Relaxed structures from a DFT study of the recoil ejection of Cl from the surface of initially bare Si(100), with buckled dimers (p(2×2)), then modified (added HCl: 1.7 per nm²)

They can include metastable forms, forms that only their symmetry keeps from distorting, and reference structures, such as a clean host or a free molecule. Many lattices were held, and may come from another functional. Learned potentials proposed many of the starting structures, and made any amorphous part.

A slab (2 Cl, 18 H and 56 Si atoms), relaxed in r2SCAN with the first 32 atoms held:
76
Lattice="10.8715 0 0 0 10.8715 0 0 0 24.9" pbc="T T F"
H 0.814 0.797 2.007
H 6.227 0.815 2
H 1.92 1.904 2.007
H 7.338 1.927 2
H 3.515 3.532 2.007
H 8.969 3.509 2
H 4.622 4.638 2.007
H 10.08 4.62 2
H 6.25 6.233 2.007
H 0.791 6.251 2
H 7.356 7.339 2.007
H 1.903 7.362 2
H 3.533 8.945 2
H 8.951 8.968 2.007
H 4.644 10.056 2
H 10.057 10.074 2.007
Si 0 0 2.928
Si 5.436 0 2.928
Si 2.718 2.718 2.928
Si 8.154 2.718 2.928
Si 0 5.436 2.928
Si 5.436 5.436 2.928
Si 2.718 8.154 2.928
Si 8.154 8.154 2.928
Si 4.077 1.359 4.287
Si 9.513 1.359 4.287
Si 1.359 4.077 4.287
Si 6.795 4.077 4.287
Si 4.077 6.795 4.287
Si 9.513 6.795 4.287
Si 1.359 9.513 4.287
Si 6.795 9.513 4.287
Si 8.134 0.017 5.643
Si 5.475 2.683 5.645
Si 10.833 2.753 5.645
Si 2.709 5.445 5.646
Si 8.175 5.415 5.643
Si 0.03 8.116 5.64
Si 5.402 8.193 5.641
Si 2.728 10.864 5.647
Si 1.339 1.374 6.922
Si 4.101 4.067 6.921
Si 6.793 6.811 6.898
Si 9.515 9.495 6.904
Si 6.811 1.354 7.098
Si 9.496 4.079 7.102
Si 1.365 6.774 7.083
Si 4.069 9.535 7.088
Si 10.838 0.012 8.226
Si 5.475 5.429 8.227
Si 8.15 8.15 8.228
Si 2.721 2.72 8.252
Si 5.43 0.014 8.5
Si 8.156 2.71 8.524
Si 0.008 5.425 8.499
Si 2.709 8.158 8.466
Si 4.161 6.746 9.706
Si 9.446 6.874 9.719
Si 6.875 9.448 9.72
Si 1.254 9.56 9.718
Si 9.63 1.302 9.765
Si 4.089 1.514 9.786
Si 1.349 3.924 9.786
Si 6.673 4.112 9.758
Si 2.012 0.75 10.501
Si 3.425 4.682 10.505
Si 7.662 5.911 10.913
Si 5.968 7.635 10.921
Si 10.332 8.672 10.965
Si 8.647 10.388 10.956
Si 0.404 2.268 11.196
Si 5.034 3.164 11.208
H 10.745 8.287 12.343
H 8.257 10.738 12.351
Cl 8.191 5.453 12.862
Cl 5.44 8.144 12.859
